Relaxed structures: Cs2ScI5

A uniaxial stress strained Cs2ScI5 along [001]. Positive strain is tensile. Indices refer to the conventional cell of the ordered crystal (P4/mmm). The atoms and the rest of the lattice relaxed, so that the only stress is the imposed one.

Cs2ScI5 (P4/mmm), unstable to distortion according to a learned potential, relaxed in MS-PBEl (VASP):
{"group": "P4/mmm", "cell": {"a": 8.751, "c": 5.876}, "sites": [["Cs", "2e", 0, 0.5, 0.5], ["I", "1b", 0, 0, 0.5], ["I", "4j", 0.2347, 0.2347, 0], ["Sc", "1a", 0, 0, 0]]}

Cs2ScI5 (P4/mmm), unstable to distortion according to a learned potential, relaxed in LAK (VASP):
{"group": "P4/mmm", "cell": {"a": 8.372, "c": 5.807}, "sites": [["Cs", "2e", 0, 0.5, 0.5], ["I", "1b", 0, 0, 0.5], ["I", "4j", 0.2458, 0.2458, 0], ["Sc", "1a", 0, 0, 0]]}

Cs2ScI5 (P4/mmm), -1.5% uniaxial strain along [001], relaxed in HSE06 (VASP):
{"group": "P4/mmm", "cell": {"a": 8.496, "c": 5.693}, "sites": [["Cs", "2e", 0, 0.5, 0.5], ["I", "1b", 0, 0, 0.5], ["I", "4j", 0.2395, 0.2395, 0], ["Sc", "1a", 0, 0, 0]]}

Cs2ScI5 (P4/mmm), -1.5% uniaxial strain along [001], relaxed in PBEsol (GPAW):
{"group": "P4/mmm", "cell": {"a": 8.228, "c": 5.591}, "sites": [["Cs", "2e", 0, 0.5, 0.5], ["I", "1b", 0, 0, 0.5], ["I", "4j", 0.2455, 0.2455, 0], ["Sc", "1a", 0, 0, 0]]}

Cs2ScI5 (P4/mmm), -1.5% uniaxial strain along [001], relaxed in r2SCAN (VASP):
{"group": "P4/mmm", "cell": {"a": 8.429, "c": 5.682}, "sites": [["Cs", "2e", 0, 0.5, 0.5], ["I", "1b", 0, 0, 0.5], ["I", "4j", 0.2425, 0.2425, 0], ["Sc", "1a", 0, 0, 0]]}

Cs2ScI5 (P4/mmm), -1.5% uniaxial strain along [001], relaxed in MS-PBEl (VASP):
{"group": "P4/mmm", "cell": {"a": 8.782, "c": 5.787}, "sites": [["Cs", "2e", 0, 0.5, 0.5], ["I", "1b", 0, 0, 0.5], ["I", "4j", 0.2344, 0.2344, 0], ["Sc", "1a", 0, 0, 0]]}

Cs2ScI5 (P4/mmm), -1.5% uniaxial strain along [001], relaxed in LAK (VASP):
{"group": "P4/mmm", "cell": {"a": 8.399, "c": 5.72}, "sites": [["Cs", "2e", 0, 0.5, 0.5], ["I", "1b", 0, 0, 0.5], ["I", "4j", 0.2457, 0.2457, 0], ["Sc", "1a", 0, 0, 0]]}

Cs2ScI5 (P4/mmm), -0.75% uniaxial strain along [001], relaxed in HSE06 (VASP):
{"group": "P4/mmm", "cell": {"a": 8.479, "c": 5.736}, "sites": [["Cs", "2e", 0, 0.5, 0.5], ["I", "1b", 0, 0, 0.5], ["I", "4j", 0.2397, 0.2397, 0], ["Sc", "1a", 0, 0, 0]]}

Cs2ScI5 (P4/mmm), -0.75% uniaxial strain along [001], relaxed in PBEsol (GPAW):
{"group": "P4/mmm", "cell": {"a": 8.212, "c": 5.634}, "sites": [["Cs", "2e", 0, 0.5, 0.5], ["I", "1b", 0, 0, 0.5], ["I", "4j", 0.2457, 0.2457, 0], ["Sc", "1a", 0, 0, 0]]}

Cs2ScI5 (P4/mmm), -0.75% uniaxial strain along [001], relaxed in r2SCAN (VASP):
{"group": "P4/mmm", "cell": {"a": 8.411, "c": 5.726}, "sites": [["Cs", "2e", 0, 0.5, 0.5], ["I", "1b", 0, 0, 0.5], ["I", "4j", 0.2427, 0.2427, 0], ["Sc", "1a", 0, 0, 0]]}

Cs2ScI5 (P4/mmm), -0.75% uniaxial strain along [001], relaxed in MS-PBEl (VASP):
{"group": "P4/mmm", "cell": {"a": 8.766, "c": 5.831}, "sites": [["Cs", "2e", 0, 0.5, 0.5], ["I", "1b", 0, 0, 0.5], ["I", "4j", 0.2346, 0.2346, 0], ["Sc", "1a", 0, 0, 0]]}

Cs2ScI5 (P4/mmm), -0.75% uniaxial strain along [001], relaxed in LAK (VASP):
{"group": "P4/mmm", "cell": {"a": 8.386, "c": 5.764}, "sites": [["Cs", "2e", 0, 0.5, 0.5], ["I", "1b", 0, 0, 0.5], ["I", "4j", 0.2457, 0.2457, 0], ["Sc", "1a", 0, 0, 0]]}

Cs2ScI5 (P4/mmm), +0.75% uniaxial strain along [001], relaxed in HSE06 (VASP):
{"group": "P4/mmm", "cell": {"a": 8.452, "c": 5.823}, "sites": [["Cs", "2e", 0, 0.5, 0.5], ["I", "1b", 0, 0, 0.5], ["I", "4j", 0.2399, 0.2399, 0], ["Sc", "1a", 0, 0, 0]]}

Cs2ScI5 (P4/mmm), +0.75% uniaxial strain along [001], relaxed in PBEsol (GPAW):
{"group": "P4/mmm", "cell": {"a": 8.19, "c": 5.719}, "sites": [["Cs", "2e", 0, 0.5, 0.5], ["I", "1b", 0, 0, 0.5], ["I", "4j", 0.2458, 0.2458, 0], ["Sc", "1a", 0, 0, 0]]}

Cs2ScI5 (P4/mmm), +0.75% uniaxial strain along [001], relaxed in r2SCAN (VASP):
{"group": "P4/mmm", "cell": {"a": 8.386, "c": 5.812}, "sites": [["Cs", "2e", 0, 0.5, 0.5], ["I", "1b", 0, 0, 0.5], ["I", "4j", 0.2428, 0.2428, 0], ["Sc", "1a", 0, 0, 0]]}

Cs2ScI5 (P4/mmm), +0.75% uniaxial strain along [001], relaxed in MS-PBEl (VASP):
{"group": "P4/mmm", "cell": {"a": 8.745, "c": 5.92}, "sites": [["Cs", "2e", 0, 0.5, 0.5], ["I", "1b", 0, 0, 0.5], ["I", "4j", 0.2346, 0.2346, 0], ["Sc", "1a", 0, 0, 0]]}

Cs2ScI5 (P4/mmm), +0.75% uniaxial strain along [001], relaxed in LAK (VASP):
{"group": "P4/mmm", "cell": {"a": 8.358, "c": 5.851}, "sites": [["Cs", "2e", 0, 0.5, 0.5], ["I", "1b", 0, 0, 0.5], ["I", "4j", 0.2459, 0.2459, 0], ["Sc", "1a", 0, 0, 0]]}

Cs2ScI5 (P4/mmm), +1.5% uniaxial strain along [001], relaxed in HSE06 (VASP):
{"group": "P4/mmm", "cell": {"a": 8.438, "c": 5.866}, "sites": [["Cs", "2e", 0, 0.5, 0.5], ["I", "1b", 0, 0, 0.5], ["I", "4j", 0.2401, 0.2401, 0], ["Sc", "1a", 0, 0, 0]]}

Cs2ScI5 (P4/mmm), +1.5% uniaxial strain along [001], relaxed in PBEsol (GPAW):
{"group": "P4/mmm", "cell": {"a": 8.178, "c": 5.761}, "sites": [["Cs", "2e", 0, 0.5, 0.5], ["I", "1b", 0, 0, 0.5], ["I", "4j", 0.2458, 0.2458, 0], ["Sc", "1a", 0, 0, 0]]}

Cs2ScI5 (P4/mmm), +1.5% uniaxial strain along [001], relaxed in r2SCAN (VASP):
{"group": "P4/mmm", "cell": {"a": 8.374, "c": 5.855}, "sites": [["Cs", "2e", 0, 0.5, 0.5], ["I", "1b", 0, 0, 0.5], ["I", "4j", 0.2429, 0.2429, 0], ["Sc", "1a", 0, 0, 0]]}

Cs2ScI5 (P4/mmm), +1.5% uniaxial strain along [001], relaxed in MS-PBEl (VASP):
{"group": "P4/mmm", "cell": {"a": 8.731, "c": 5.964}, "sites": [["Cs", "2e", 0, 0.5, 0.5], ["I", "1b", 0, 0, 0.5], ["I", "4j", 0.2348, 0.2348, 0], ["Sc", "1a", 0, 0, 0]]}

Cs2ScI5 (P4/mmm), +1.5% uniaxial strain along [001], relaxed in LAK (VASP):
{"group": "P4/mmm", "cell": {"a": 8.345, "c": 5.894}, "sites": [["Cs", "2e", 0, 0.5, 0.5], ["I", "1b", 0, 0, 0.5], ["I", "4j", 0.246, 0.246, 0], ["Sc", "1a", 0, 0, 0]]}

Cs2ScI5 (P4/mmm), +1.5% uniaxial strain along [001], other dimensions held, relaxed in HSE06 (VASP):
{"group": "P4/mmm", "cell": {"a": 8.468, "c": 5.866}, "sites": [["Cs", "2e", 0, 0.5, 0.5], ["I", "1b", 0, 0, 0.5], ["I", "4j", 0.2393, 0.2393, 0], ["Sc", "1a", 0, 0, 0]]}

Cs2ScI5 (P4/mmm), +1.5% uniaxial strain along [001], other dimensions held, relaxed in PBEsol (GPAW):
{"group": "P4/mmm", "cell": {"a": 8.204, "c": 5.761}, "sites": [["Cs", "2e", 0, 0.5, 0.5], ["I", "1b", 0, 0, 0.5], ["I", "4j", 0.2452, 0.2452, 0], ["Sc", "1a", 0, 0, 0]]}

Cs2ScI5 (P4/mmm), +1.5% uniaxial strain along [001], other dimensions held, relaxed in r2SCAN (VASP):
{"group": "P4/mmm", "cell": {"a": 8.4, "c": 5.855}, "sites": [["Cs", "2e", 0, 0.5, 0.5], ["I", "1b", 0, 0, 0.5], ["I", "4j", 0.2423, 0.2423, 0], ["Sc", "1a", 0, 0, 0]]}

Cs2ScI5 (P4/mmm), +1.5% uniaxial strain along [001], other dimensions held, relaxed in MS-PBEl (VASP):
{"group": "P4/mmm", "cell": {"a": 8.753, "c": 5.964}, "sites": [["Cs", "2e", 0, 0.5, 0.5], ["I", "1b", 0, 0, 0.5], ["I", "4j", 0.2343, 0.2343, 0], ["Sc", "1a", 0, 0, 0]]}

Cs2ScI5 (P4/mmm), +1.5% uniaxial strain along [001], other dimensions held, relaxed in LAK (VASP):
{"group": "P4/mmm", "cell": {"a": 8.372, "c": 5.894}, "sites": [["Cs", "2e", 0, 0.5, 0.5], ["I", "1b", 0, 0, 0.5], ["I", "4j", 0.2454, 0.2454, 0], ["Sc", "1a", 0, 0, 0]]}
